Relaxed structures from a DFT study of an adlayer of atomic H on Si-terminated HfSi(210) (axes b < c < a)

They can include metastable forms and reference structures, such as a clean host or a free molecule. Learned potentials proposed many of the starting structures, and made any amorphous part.

A slab (H14Hf24Si24), relaxed in rev-vdW-DF2 with the first 20 atoms held:
62
Lattice="11.48 0 0 -4.7718 9.3161 0 0 0 22.5" pbc="T T F"
Si 0.788 1.233 6
Si 4.815 4.577 6
Si -1.598 5.891 6
Si 2.429 9.235 6
Hf 9.566 1.217 6.156
Hf 3.223 2.393 6.156
Hf 7.18 5.875 6.156
Hf 0.837 7.051 6.156
Hf 6.514 2.595 6.669
Hf 0.172 3.771 6.669
Hf 4.129 7.253 6.669
Hf -2.214 8.428 6.669
Si 4.923 0.411 6.825
Si 8.95 3.754 6.825
Si 2.537 5.069 6.825
Si 6.564 8.412 6.825
Si 2.329 3.303 8.543
Si 7.395 4.618 8.543
Si -0.057 7.961 8.543
Si 5.009 9.276 8.543
Hf 0.747 1.095 8.702
Hf 4.678 4.617 8.725
Hf -1.656 5.761 8.729
Hf 2.298 9.284 8.721
Hf 9.177 2.511 9.208
Hf 1.643 5.995 9.198
Hf 4.037 1.326 9.254
Si 6.479 2.49 9.329
Si 0.066 3.814 9.313
Si 4.084 7.143 9.336
Hf 6.785 7.141 9.262
Si -2.323 8.456 9.334
Si -0.167 2.095 10.973
Si 4.972 3.294 11.042
Si 2.574 7.926 11.041
Si -2.477 6.787 11.118
Hf 2.213 3.404 11.316
Hf 7.379 4.491 11.277
Hf -0.112 8.12 11.268
Hf 5.002 9.166 11.346
Hf 1.645 0.194 11.616
Hf 6.884 1.243 11.645
Hf -0.764 4.727 11.663
Hf 4.353 5.866 11.663
Si 9.248 2.501 11.981
Si 1.58 6.075 12.03
Si 6.83 7.207 12.042
Si 4.112 1.374 12.072
H 8.874 5.04 12.491
H 11.329 0.178 12.619
H 0.794 3.933 12.632
H 3.458 4.334 12.628
H 5.945 5.06 12.636
H 1.062 9.1 12.586
H 8.26 0.211 12.69
H 1.867 1.901 12.666
H 7.282 2.997 12.695
H 4.866 7.605 12.66
H -1.451 8.901 12.658
H -1.522 3.203 13.192
H 4.336 1.702 13.518
H 7.185 7.128 13.494

A slab (H14Hf24Si24), relaxed in rev-vdW-DF2 with the first 20 atoms held:
62
Lattice="11.48 0 0 -4.7718 9.3161 0 0 0 22.5" pbc="T T F"
Si 0.788 1.233 6
Si 4.815 4.577 6
Si -1.598 5.891 6
Si 2.429 9.235 6
Hf 9.566 1.217 6.156
Hf 3.223 2.393 6.156
Hf 7.18 5.875 6.156
Hf 0.837 7.051 6.156
Hf 6.514 2.595 6.669
Hf 0.172 3.771 6.669
Hf 4.129 7.253 6.669
Hf -2.214 8.428 6.669
Si 4.923 0.411 6.825
Si 8.95 3.754 6.825
Si 2.537 5.069 6.825
Si 6.564 8.412 6.825
Si 2.329 3.303 8.543
Si 7.395 4.618 8.543
Si -0.057 7.961 8.543
Si 5.009 9.276 8.543
Hf 0.741 1.095 8.737
Hf 4.681 4.624 8.712
Hf -1.631 5.75 8.709
Hf 2.288 9.278 8.724
Hf 4.039 1.336 9.247
Hf 1.646 5.98 9.242
Hf 6.787 7.163 9.232
Si 6.479 2.489 9.344
Hf 9.177 2.485 9.261
Si 0.073 3.783 9.329
Si 4.079 7.157 9.305
Si -2.32 8.46 9.325
Si -2.563 6.738 10.989
Si 2.578 7.946 11.029
Si -0.086 2.107 11.12
Si 4.992 3.358 11.071
Hf 2.264 3.457 11.268
Hf 7.475 4.475 11.267
Hf -0.188 8.006 11.265
Hf 4.989 9.116 11.288
Hf -0.742 4.826 11.608
Hf 4.425 5.954 11.601
Hf 1.585 0.007 11.704
Hf 6.714 1.22 11.686
Si 9.217 2.5 12.045
Si 3.939 1.423 12.053
Si 1.699 6.013 12.065
Si 6.849 7.015 12.065
H 11.24 0.345 12.512
H 1.141 8.864 12.497
H 3.405 4.465 12.565
H 8.962 4.76 12.597
H -0.568 6.538 12.647
H 8.32 0.403 12.655
H 7.272 2.933 12.664
H 0.934 4.225 12.67
H 4.826 7.636 12.674
H -1.495 8.748 12.66
H 5.113 1.476 13.148
H -3.852 7.916 13.162
H 9.585 2.456 13.496
H 1.919 6.361 13.507

A slab (H14Hf24Si24), relaxed in rev-vdW-DF2 with the first 20 atoms held:
62
Lattice="11.48 0 0 -4.7718 9.3161 0 0 0 22.5" pbc="T T F"
Si 0.788 1.233 6
Si 4.815 4.577 6
Si -1.598 5.891 6
Si 2.429 9.235 6
Hf 9.566 1.217 6.156
Hf 3.223 2.393 6.156
Hf 7.18 5.875 6.156
Hf 0.837 7.051 6.156
Hf 6.514 2.595 6.669
Hf 0.172 3.771 6.669
Hf 4.129 7.253 6.669
Hf -2.214 8.428 6.669
Si 4.923 0.411 6.825
Si 8.95 3.754 6.825
Si 2.537 5.069 6.825
Si 6.564 8.412 6.825
Si 2.329 3.303 8.543
Si 7.395 4.618 8.543
Si -0.057 7.961 8.543
Si 5.009 9.276 8.543
Hf 0.738 1.095 8.736
Hf 4.681 4.63 8.711
Hf -1.648 5.753 8.736
Hf 2.295 9.288 8.711
Hf 4.039 1.318 9.241
Hf 1.653 5.976 9.24
Si 6.483 2.495 9.33
Hf 9.181 2.491 9.252
Si 0.066 3.782 9.324
Hf 6.795 7.149 9.252
Si 4.097 7.153 9.33
Si -2.32 8.441 9.324
Si 4.948 3.321 10.986
Si 2.562 7.979 10.987
Si -0.115 2.12 11.134
Si -2.501 6.778 11.133
Hf 2.245 3.435 11.236
Hf -0.141 8.092 11.236
Hf 7.377 4.479 11.308
Hf 4.991 9.137 11.308
Hf 1.664 0.135 11.614
Hf -0.722 4.793 11.614
Hf 6.712 1.257 11.68
Hf 4.328 5.915 11.681
Si 9.201 2.521 12.046
Si 6.816 7.179 12.046
Si 3.972 1.442 12.063
Si 1.587 6.099 12.062
H 3.524 4.266 12.508
H 1.135 8.925 12.508
H 11.314 0.19 12.557
H 8.928 4.85 12.557
H 8.291 0.379 12.65
H 7.18 2.983 12.683
H 0.949 4.255 12.658
H 5.907 5.037 12.65
H 4.8 7.64 12.684
H -1.437 8.911 12.658
H 5.141 1.549 13.16
H 2.754 6.208 13.16
H 9.547 2.489 13.505
H 7.163 7.147 13.505

A slab (H16Hf24Si24), relaxed in rev-vdW-DF2 with the first 20 atoms held:
64
Lattice="11.48 0 0 -4.7718 9.3161 0 0 0 22.5" pbc="T T F"
Si 0.788 1.233 6
Si 4.815 4.577 6
Si -1.598 5.891 6
Si 2.429 9.235 6
Hf 9.566 1.217 6.156
Hf 3.223 2.393 6.156
Hf 7.18 5.875 6.156
Hf 0.837 7.051 6.156
Hf 6.514 2.595 6.669
Hf 0.172 3.771 6.669
Hf 4.129 7.253 6.669
Hf -2.214 8.428 6.669
Si 4.923 0.411 6.825
Si 8.95 3.754 6.825
Si 2.537 5.069 6.825
Si 6.564 8.412 6.825
Si 2.329 3.303 8.543
Si 7.395 4.618 8.543
Si -0.057 7.961 8.543
Si 5.009 9.276 8.543
Hf 0.737 1.093 8.736
Hf 4.686 4.629 8.706
Hf -1.632 5.755 8.738
Hf 2.295 9.279 8.728
Hf 4.04 1.327 9.239
Hf 1.651 5.991 9.242
Hf 6.806 7.143 9.242
Si 6.493 2.482 9.327
Hf 9.189 2.49 9.262
Si 0.125 3.778 9.329
Si 4.097 7.153 9.314
Si -2.318 8.459 9.31
H -2.164 4.374 10.207
Si 4.965 3.308 10.988
Si 2.606 7.962 11.037
Si -0.106 2.123 11.138
Si -2.553 6.826 11.074
Hf 2.278 3.464 11.277
Hf 7.42 4.488 11.304
Hf -0.165 8.039 11.27
Hf 5.029 9.127 11.313
Hf 1.68 0.143 11.611
Hf -0.743 4.852 11.61
Hf 4.482 5.901 11.603
Hf 6.734 1.236 11.681
Si 3.992 1.452 12.06
Si 9.227 2.47 12.104
Si 1.735 6.024 12.059
Si 6.86 7.2 12.086
H 1.163 8.885 12.507
H 11.341 0.162 12.577
H 3.406 4.486 12.596
H 8.95 4.815 12.579
H 5.961 5.003 12.647
H 8.355 0.43 12.676
H 7.176 2.957 12.679
H 0.927 4.246 12.667
H -0.457 6.541 12.671
H 4.865 7.628 12.684
H -1.451 8.836 12.661
H 5.19 1.52 13.143
H 1.926 6.374 13.504
H 7.214 7.153 13.543
H 9.565 2.496 13.561

A slab (H16Hf24Si24), relaxed in rev-vdW-DF2 with the first 20 atoms held:
64
Lattice="11.48 0 0 -4.7718 9.3161 0 0 0 22.5" pbc="T T F"
Si 0.788 1.233 6
Si 4.815 4.577 6
Si -1.598 5.891 6
Si 2.429 9.235 6
Hf 9.566 1.217 6.156
Hf 3.223 2.393 6.156
Hf 7.18 5.875 6.156
Hf 0.837 7.051 6.156
Hf 6.514 2.595 6.669
Hf 0.172 3.771 6.669
Hf 4.129 7.253 6.669
Hf -2.214 8.428 6.669
Si 4.923 0.411 6.825
Si 8.95 3.754 6.825
Si 2.537 5.069 6.825
Si 6.564 8.412 6.825
Si 2.329 3.303 8.543
Si 7.395 4.618 8.543
Si -0.057 7.961 8.543
Si 5.009 9.276 8.543
Hf 0.742 1.102 8.722
Hf 4.68 4.613 8.719
Hf -1.644 5.76 8.722
Hf 2.294 9.271 8.719
Hf 4.027 1.323 9.238
Hf 9.169 2.493 9.235
Hf 1.641 5.982 9.237
Hf 6.783 7.151 9.235
Si 6.477 2.477 9.317
Si 0.057 3.805 9.318
Si 4.091 7.135 9.316
Si -2.329 8.463 9.318
Si -0.161 2.13 11.038
Si 4.989 3.279 11.037
Si -2.547 6.788 11.038
Si 2.603 7.937 11.037
Hf 2.239 3.396 11.303
Hf 7.423 4.49 11.302
Hf -0.147 8.054 11.303
Hf 5.037 9.149 11.302
Hf 1.642 0.198 11.613
Hf 6.866 1.215 11.61
Hf -0.744 4.856 11.613
Hf 4.481 5.873 11.61
Si 4.126 1.352 12.056
Si 9.252 2.554 12.055
Si 1.74 6.011 12.056
Si 6.865 7.213 12.055
H 11.324 0.216 12.594
H 3.438 4.406 12.59
H 8.937 4.874 12.595
H 1.052 9.064 12.591
H 8.378 0.392 12.668
H 1.875 1.905 12.671
H 7.271 2.957 12.651
H 0.905 4.17 12.655
H 5.993 5.051 12.669
H -0.51 6.563 12.671
H 4.886 7.615 12.651
H -1.48 8.829 12.655
H 4.328 1.673 13.507
H 9.626 2.527 13.507
H 1.942 6.332 13.507
H 7.241 7.184 13.507

A slab (H18Hf24Si24), relaxed in rev-vdW-DF2 with the first 20 atoms held:
66
Lattice="11.48 0 0 -4.7718 9.3161 0 0 0 22.5" pbc="T T F"
Si 0.788 1.233 6
Si 4.815 4.577 6
Si -1.598 5.891 6
Si 2.429 9.235 6
Hf 9.566 1.217 6.156
Hf 3.223 2.393 6.156
Hf 7.18 5.875 6.156
Hf 0.837 7.051 6.156
Hf 6.514 2.595 6.669
Hf 0.172 3.771 6.669
Hf 4.129 7.253 6.669
Hf -2.214 8.428 6.669
Si 4.923 0.411 6.825
Si 8.95 3.754 6.825
Si 2.537 5.069 6.825
Si 6.564 8.412 6.825
Si 2.329 3.303 8.543
Si 7.395 4.618 8.543
Si -0.057 7.961 8.543
Si 5.009 9.276 8.543
Hf 0.745 1.1 8.724
Hf 4.686 4.628 8.736
Hf -1.628 5.761 8.736
Hf 2.298 9.277 8.726
Hf 9.191 2.497 9.243
Hf 1.661 5.999 9.244
Hf 6.816 7.138 9.241
Hf 4.034 1.353 9.253
Si 6.494 2.479 9.316
Si 0.125 3.797 9.315
Si 4.122 7.196 9.312
Si -2.313 8.479 9.32
H -2.159 4.386 10.211
H 3.262 4.998 10.21
Si -0.169 2.132 11.05
Si 5.042 3.259 11.072
Si -2.526 6.845 11.077
Si 2.612 7.928 11.061
Hf 2.25 3.407 11.314
Hf 7.45 4.487 11.31
Hf -0.132 8.065 11.297
Hf 5.048 9.139 11.307
Hf 1.66 0.219 11.615
Hf 6.892 1.214 11.608
Hf -0.735 4.854 11.604
Hf 4.492 5.87 11.602
Si 4.144 1.349 12.077
Si 9.272 2.506 12.132
Si 1.71 6.049 12.124
Si 6.877 7.225 12.068
H 11.349 0.159 12.603
H 3.42 4.45 12.582
H 8.967 4.834 12.588
H 1.029 9.104 12.596
H 8.407 0.405 12.685
H 1.865 1.924 12.684
H 7.261 2.942 12.677
H 0.874 4.155 12.676
H 6.021 5.086 12.679
H -0.405 6.543 12.689
H 4.891 7.6 12.668
H -1.455 8.854 12.661
H 4.316 1.688 13.527
H 7.231 7.144 13.522
H 9.629 2.516 13.587
H 1.927 6.317 13.581

A slab (H18Hf24Si24), relaxed in rev-vdW-DF2 with the first 20 atoms held:
66
Lattice="11.48 0 0 -4.7718 9.3161 0 0 0 22.5" pbc="T T F"
Si 0.788 1.233 6
Si 4.815 4.577 6
Si -1.598 5.891 6
Si 2.429 9.235 6
Hf 9.566 1.217 6.156
Hf 3.223 2.393 6.156
Hf 7.18 5.875 6.156
Hf 0.837 7.051 6.156
Hf 6.514 2.595 6.669
Hf 0.172 3.771 6.669
Hf 4.129 7.253 6.669
Hf -2.214 8.428 6.669
Si 4.923 0.411 6.825
Si 8.95 3.754 6.825
Si 2.537 5.069 6.825
Si 6.564 8.412 6.825
Si 2.329 3.303 8.543
Si 7.395 4.618 8.543
Si -0.057 7.961 8.543
Si 5.009 9.276 8.543
Hf 0.748 1.105 8.707
Hf -1.638 5.763 8.707
Hf 4.684 4.588 8.756
Hf 2.298 9.246 8.756
Hf 9.164 2.501 9.211
Hf 6.778 7.159 9.211
Hf 4.027 1.321 9.264
Si 0.057 3.807 9.315
Hf 1.641 5.979 9.264
Si -2.329 8.465 9.315
Si 6.465 2.485 9.356
Si 4.08 7.143 9.356
Si -0.167 2.101 10.972
Si -2.553 6.759 10.972
Si 4.98 3.242 11.122
Si 2.594 7.9 11.122
Hf 2.199 3.339 11.287
Hf 7.37 4.546 11.264
Hf -0.187 7.997 11.287
Hf 4.984 9.204 11.264
Hf 1.583 0.105 11.65
Hf 6.863 1.176 11.731
Hf -0.803 4.763 11.65
Hf 4.477 5.834 11.731
Si 9.197 2.541 11.979
Si 6.811 7.199 11.979
Si 4.13 1.272 12.135
Si 1.745 5.93 12.135
H 11.235 0.407 12.505
H 3.573 4.2 12.517
H 8.849 5.064 12.505
H 1.187 8.858 12.517
H 1.757 1.873 12.631
H 7.527 2.937 12.597
H 0.86 4.069 12.647
H -0.629 6.531 12.631
H 5.141 7.596 12.597
H -1.525 8.727 12.647
H 8.339 0.161 12.677
H 5.953 4.819 12.677
H -1.536 3.174 13.194
H -3.922 7.833 13.194
H 6.521 1.383 13.54
H 4.136 6.041 13.54
H 3.988 1.582 13.583
H 1.602 6.24 13.583

A slab (H18Hf24Si24), relaxed in rev-vdW-DF2 with the first 20 atoms held:
66
Lattice="11.48 0 0 -4.7718 9.3161 0 0 0 22.5" pbc="T T F"
Si 0.788 1.233 6
Si 4.815 4.577 6
Si -1.598 5.891 6
Si 2.429 9.235 6
Hf 9.566 1.217 6.156
Hf 3.223 2.393 6.156
Hf 7.18 5.875 6.156
Hf 0.837 7.051 6.156
Hf 6.514 2.595 6.669
Hf 0.172 3.771 6.669
Hf 4.129 7.253 6.669
Hf -2.214 8.428 6.669
Si 4.923 0.411 6.825
Si 8.95 3.754 6.825
Si 2.537 5.069 6.825
Si 6.564 8.412 6.825
Si 2.329 3.303 8.543
Si 7.395 4.618 8.543
Si -0.057 7.961 8.543
Si 5.009 9.276 8.543
Hf 0.75 1.095 8.729
Hf -1.608 5.762 8.712
Hf 2.3 9.293 8.748
Hf 4.673 4.619 8.76
Hf 9.206 2.502 9.241
Hf 6.828 7.154 9.246
Hf 4.052 1.373 9.297
Si 6.511 2.546 9.329
Si 0.136 3.8 9.309
Hf 1.666 6.023 9.252
Si 4.121 7.195 9.301
Si -2.296 8.497 9.335
H 5.636 0.342 10.227
H -2.141 4.368 10.207
H 3.246 4.961 10.244
Si -0.148 2.129 11.044
Si -2.515 6.802 11.02
Si 2.653 7.911 11.099
Si 5.081 3.306 11.188
Hf 2.242 3.416 11.328
Hf 7.537 4.479 11.281
Hf -0.133 8.059 11.301
Hf 5.046 9.137 11.277
Hf 6.89 1.222 11.615
Hf -0.703 4.844 11.598
Hf 4.474 5.936 11.585
Hf 1.588 0.101 11.697
Si 4.053 1.374 12.131
Si 9.28 2.496 12.138
Si 6.881 7.047 12.082
Si 1.713 6.057 12.156
H 11.258 0.343 12.548
H 3.393 4.505 12.575
H 9.024 4.754 12.595
H 0.986 9.148 12.581
H 8.439 0.475 12.682
H 1.867 1.883 12.703
H 7.38 2.894 12.719
H 0.88 4.128 12.697
H -0.487 6.552 12.68
H 4.981 7.606 12.678
H -1.509 8.797 12.693
H -3.832 7.945 13.173
H 4.257 1.651 13.585
H 9.674 2.481 13.582
H 1.87 6.316 13.622

A slab (H22Hf24Si24), relaxed in rev-vdW-DF2 with the first 20 atoms held:
70
Lattice="11.48 0 0 -4.7718 9.3161 0 0 0 22.5" pbc="T T F"
Si 0.788 1.233 6
Si 4.815 4.577 6
Si -1.598 5.891 6
Si 2.429 9.235 6
Hf 9.566 1.217 6.156
Hf 3.223 2.393 6.156
Hf 7.18 5.875 6.156
Hf 0.837 7.051 6.156
Hf 6.514 2.595 6.669
Hf 0.172 3.771 6.669
Hf 4.129 7.253 6.669
Hf -2.214 8.428 6.669
Si 4.923 0.411 6.825
Si 8.95 3.754 6.825
Si 2.537 5.069 6.825
Si 6.564 8.412 6.825
Si 2.329 3.303 8.543
Si 7.395 4.618 8.543
Si -0.057 7.961 8.543
Si 5.009 9.276 8.543
Hf 0.764 1.107 8.738
Hf -1.622 5.765 8.738
Hf 4.694 4.604 8.759
Hf 2.308 9.262 8.759
Hf 9.218 2.487 9.248
Hf 6.832 7.146 9.248
Hf 4.06 1.37 9.275
Si 6.529 2.542 9.34
Si 0.136 3.81 9.31
Hf 1.675 6.027 9.274
Si 4.143 7.2 9.339
Si -2.249 8.469 9.31
H 5.66 0.345 10.239
H -2.136 4.385 10.194
H 3.274 5.003 10.239
H -4.522 9.043 10.194
Si -0.16 2.197 11.082
Si 5.075 3.231 11.144
Si -2.546 6.856 11.082
Si 2.688 7.889 11.144
Hf 2.26 3.398 11.287
Hf 7.486 4.522 11.268
Hf -0.126 8.056 11.288
Hf 5.1 9.18 11.268
Hf 1.658 0.215 11.593
Hf -0.728 4.873 11.594
Hf 6.9 1.194 11.686
Hf 4.514 5.853 11.685
Si 4.177 1.341 12.232
Si 9.278 2.544 12.158
Si 1.792 6 12.233
Si 6.893 7.202 12.159
H 3.59 4.268 12.505
H 1.201 8.928 12.508
H 11.38 0.128 12.589
H 7.444 2.953 12.588
H 8.994 4.786 12.589
H 5.058 7.611 12.589
H 8.485 0.368 12.669
H 1.877 1.922 12.652
H 0.891 4.117 12.651
H 6.099 5.029 12.668
H -0.509 6.58 12.652
H -1.495 8.777 12.651
H 6.472 1.472 13.466
H 4.084 6.13 13.464
H 9.588 2.473 13.62
H 7.202 7.132 13.621
H 4.015 1.599 13.688
H 1.627 6.259 13.688

A slab (H22Hf24Si24), relaxed in rev-vdW-DF2 with the first 20 atoms held:
70
Lattice="11.48 0 0 -4.7718 9.3161 0 0 0 22.5" pbc="T T F"
Si 0.788 1.233 6
Si 4.815 4.577 6
Si -1.598 5.891 6
Si 2.429 9.235 6
Hf 9.566 1.217 6.156
Hf 3.223 2.393 6.156
Hf 7.18 5.875 6.156
Hf 0.837 7.051 6.156
Hf 6.514 2.595 6.669
Hf 0.172 3.771 6.669
Hf 4.129 7.253 6.669
Hf -2.214 8.428 6.669
Si 4.923 0.411 6.825
Si 8.95 3.754 6.825
Si 2.537 5.069 6.825
Si 6.564 8.412 6.825
Si 2.329 3.303 8.543
Si 7.395 4.618 8.543
Si -0.057 7.961 8.543
Si 5.009 9.276 8.543
Hf -1.632 5.771 8.743
Hf 2.303 9.282 8.748
Hf 0.751 1.112 8.753
Hf 4.698 4.613 8.75
Hf 6.837 7.147 9.238
Hf 4.064 1.379 9.267
Hf 9.216 2.491 9.271
Si 6.523 2.552 9.342
Si 0.141 3.793 9.342
Hf 1.665 6.015 9.265
Si 4.139 7.188 9.305
Si -2.247 8.488 9.313
H 5.659 0.356 10.24
H -2.137 4.38 10.215
H 3.282 4.998 10.195
H -4.529 9.046 10.22
Si -0.161 2.201 11.128
Si 5.062 3.242 11.149
Si -2.544 6.875 11.081
Si 2.672 7.887 11.092
Hf 2.303 3.39 11.262
Hf 7.465 4.528 11.256
Hf -0.13 8.083 11.29
Hf 5.079 9.146 11.309
Hf 1.663 0.23 11.602
Hf 4.515 5.871 11.589
Hf 6.891 1.196 11.68
Hf -0.747 4.882 11.679
Si 1.751 5.997 12.143
Si 6.882 7.198 12.149
Si 9.288 2.609 12.244
Si 4.183 1.378 12.253
H -2.555 5.039 12.515
H 1.189 8.938 12.515
H 11.373 0.141 12.604
H 7.376 2.988 12.568
H 0.987 4.261 12.581
H 3.349 4.538 12.577
H -1.488 8.8 12.642
H 8.445 0.333 12.66
H 1.884 1.954 12.652
H 6.059 5.107 12.663
H -0.471 6.628 12.669
H 4.893 7.579 12.687
H 6.416 1.496 13.446
H -0.76 4.347 13.452
H 1.85 6.312 13.6
H 7.217 7.135 13.605
H 4.008 1.593 13.714
H 9.376 2.301 13.696

A slab (H22Hf24Si24), relaxed in rev-vdW-DF2 with the first 20 atoms held:
70
Lattice="11.48 0 0 -4.7718 9.3161 0 0 0 22.5" pbc="T T F"
Si 0.788 1.233 6
Si 4.815 4.577 6
Si -1.598 5.891 6
Si 2.429 9.235 6
Hf 9.566 1.217 6.156
Hf 3.223 2.393 6.156
Hf 7.18 5.875 6.156
Hf 0.837 7.051 6.156
Hf 6.514 2.595 6.669
Hf 0.172 3.771 6.669
Hf 4.129 7.253 6.669
Hf -2.214 8.428 6.669
Si 4.923 0.411 6.825
Si 8.95 3.754 6.825
Si 2.537 5.069 6.825
Si 6.564 8.412 6.825
Si 2.329 3.303 8.543
Si 7.395 4.618 8.543
Si -0.057 7.961 8.543
Si 5.009 9.276 8.543
Hf 4.698 4.614 8.75
Hf -1.631 5.77 8.742
Hf 2.303 9.282 8.749
Hf 0.751 1.112 8.752
Hf 6.837 7.147 9.239
Hf 4.065 1.379 9.267
Hf 9.215 2.49 9.272
Si 6.523 2.552 9.343
Si 0.141 3.793 9.342
Hf 1.665 6.016 9.267
Si 4.138 7.188 9.305
Si -2.246 8.487 9.313
H 5.659 0.355 10.24
H -2.137 4.38 10.214
H 3.282 4.998 10.195
H -4.527 9.046 10.22
Si -0.162 2.199 11.127
Si 5.062 3.241 11.149
Si -2.544 6.875 11.08
Si 2.672 7.888 11.094
Hf 2.301 3.39 11.262
Hf 7.464 4.528 11.256
Hf -0.131 8.083 11.29
Hf 5.079 9.145 11.307
Hf 1.664 0.229 11.603
Hf 4.515 5.872 11.588
Hf 6.891 1.198 11.681
Hf -0.748 4.88 11.678
Si 1.748 5.997 12.14
Si 6.881 7.197 12.149
Si 9.291 2.609 12.248
Si 4.182 1.379 12.252
H -2.557 5.048 12.513
H 1.19 8.937 12.513
H 11.374 0.137 12.604
H 7.374 2.989 12.571
H 0.984 4.256 12.582
H 3.35 4.537 12.575
H -1.489 8.798 12.645
H 8.445 0.333 12.657
H 1.884 1.953 12.652
H 6.058 5.109 12.664
H -0.47 6.626 12.67
H 4.891 7.577 12.687
H 6.426 1.495 13.449
H -0.768 4.334 13.448
H 1.849 6.311 13.597
H 7.218 7.133 13.604
H 4.011 1.595 13.713
H 9.373 2.294 13.698

A slab (H25Hf24Si24), relaxed in rev-vdW-DF2 with the first 20 atoms held:
73
Lattice="11.48 0 0 -4.7718 9.3161 0 0 0 22.5" pbc="T T F"
Si 0.788 1.233 6
Si 4.815 4.577 6
Si -1.598 5.891 6
Si 2.429 9.235 6
Hf 9.566 1.217 6.156
Hf 3.223 2.393 6.156
Hf 7.18 5.875 6.156
Hf 0.837 7.051 6.156
Hf 6.514 2.595 6.669
Hf 0.172 3.771 6.669
Hf 4.129 7.253 6.669
Hf -2.214 8.428 6.669
Si 4.923 0.411 6.825
Si 8.95 3.754 6.825
Si 2.537 5.069 6.825
Si 6.564 8.412 6.825
Si 2.329 3.303 8.543
Si 7.395 4.618 8.543
Si -0.057 7.961 8.543
Si 5.009 9.276 8.543
Hf 4.705 4.604 8.75
Hf 2.324 9.259 8.726
Hf 0.747 1.123 8.767
Hf -1.651 5.78 8.754
Hf 4.074 1.354 9.247
Hf 1.659 6.003 9.238
Hf 9.195 2.484 9.291
Si 0.13 3.793 9.334
Si 4.127 7.201 9.329
Hf 6.822 7.152 9.269
Si 6.504 2.493 9.396
Si -2.241 8.465 9.351
H -2.151 4.395 10.198
H 3.25 5.001 10.213
H -4.52 9.047 10.231
H 4.843 0.674 10.99
Si -2.574 6.87 11.134
Si 2.627 7.887 11.079
Si -0.165 2.199 11.158
Si 4.913 3.095 11.223
Hf 2.237 3.449 11.242
Hf 7.39 4.541 11.218
Hf 5.043 9.194 11.242
Hf -0.132 8.039 11.263
Hf 1.657 0.227 11.717
Hf 6.805 1.15 11.707
Hf -0.766 4.879 11.675
Hf 4.476 5.837 11.656
Si 9.229 2.659 12.227
Si 1.753 6.028 12.232
Si 6.842 7.323 12.249
H -0.209 0.628 12.433
H -2.626 5.285 12.392
H -1.339 9.005 12.434
H 2.291 1.968 12.526
H 7.374 2.986 12.485
H 5.002 7.627 12.541
H 8.361 0.261 12.609
H 0.953 4.263 12.598
H 3.384 4.415 12.554
H 6.018 4.948 12.6
H 0.989 9.027 12.584
H -0.526 6.604 12.665
H 4.136 6.166 13.449
Si 5.037 2.248 13.54
H -0.957 4.391 13.453
H -3.257 9.214 13.538
H 6.419 1.48 13.704
H 9.293 2.252 13.658
H 1.676 6.283 13.694
H 6.963 6.932 13.679
H 4.023 1.363 14.162
H 5.282 3.478 14.339

A slab (H25Hf24Si24), relaxed in rev-vdW-DF2 with the first 20 atoms held:
73
Lattice="11.48 0 0 -4.7718 9.3161 0 0 0 22.5" pbc="T T F"
Si 0.788 1.233 6
Si 4.815 4.577 6
Si -1.598 5.891 6
Si 2.429 9.235 6
Hf 9.566 1.217 6.156
Hf 3.223 2.393 6.156
Hf 7.18 5.875 6.156
Hf 0.837 7.051 6.156
Hf 6.514 2.595 6.669
Hf 0.172 3.771 6.669
Hf 4.129 7.253 6.669
Hf -2.214 8.428 6.669
Si 4.923 0.411 6.825
Si 8.95 3.754 6.825
Si 2.537 5.069 6.825
Si 6.564 8.412 6.825
Si 2.329 3.303 8.543
Si 7.395 4.618 8.543
Si -0.057 7.961 8.543
Si 5.009 9.276 8.543
Hf 4.708 4.617 8.712
Hf 2.319 9.29 8.716
Hf 0.759 1.081 8.821
Hf -1.632 5.753 8.751
Hf 4.059 1.317 9.308
Hf 9.166 2.481 9.267
Hf 1.661 5.973 9.274
Hf 6.822 7.132 9.281
Si 4.104 7.16 9.298
Si 6.478 2.519 9.381
Si 0.119 3.741 9.364
Si -2.242 8.421 9.389
H -2.221 4.339 10.225
H -4.451 8.99 10.257
H 2.57 5.2 10.947
Si 2.575 7.924 11.037
H 4.765 0.621 11.058
Si 4.896 3.301 11.104
Si -0.217 2.126 11.177
Si -2.554 6.788 11.165
Hf -0.127 7.965 11.178
Hf 5.075 9.079 11.223
Hf 2.208 3.281 11.3
Hf 7.386 4.454 11.294
Hf 4.328 5.942 11.626
Hf -0.797 4.787 11.669
Hf 6.656 1.182 11.813
Hf 1.845 0.208 11.939
Si 6.835 7.175 12.171
Si 9.192 2.423 12.254
H 0.268 6.345 12.44
H 11.378 0.086 12.487
H 8.536 0.694 12.492
H 1.214 8.718 12.474
H 1.322 2.045 12.588
H 8.895 4.683 12.611
H 5.939 5.129 12.597
H -1.312 8.552 12.562
H 7.186 2.951 12.668
H 4.843 7.61 12.69
H 2.667 6.114 12.912
Si 3.837 2.042 13.131
H 5.239 1.341 13.215
H 2.418 3.795 13.184
Si 1.407 5.089 13.202
H -0.232 4.486 13.484
H 3 0.771 13.565
H 7.048 0.885 13.611
H 7.066 7.022 13.631
H 9.375 2.385 13.732
H -3.242 9.201 13.747
H 3.969 2.733 14.457
H 1.48 5.31 14.677
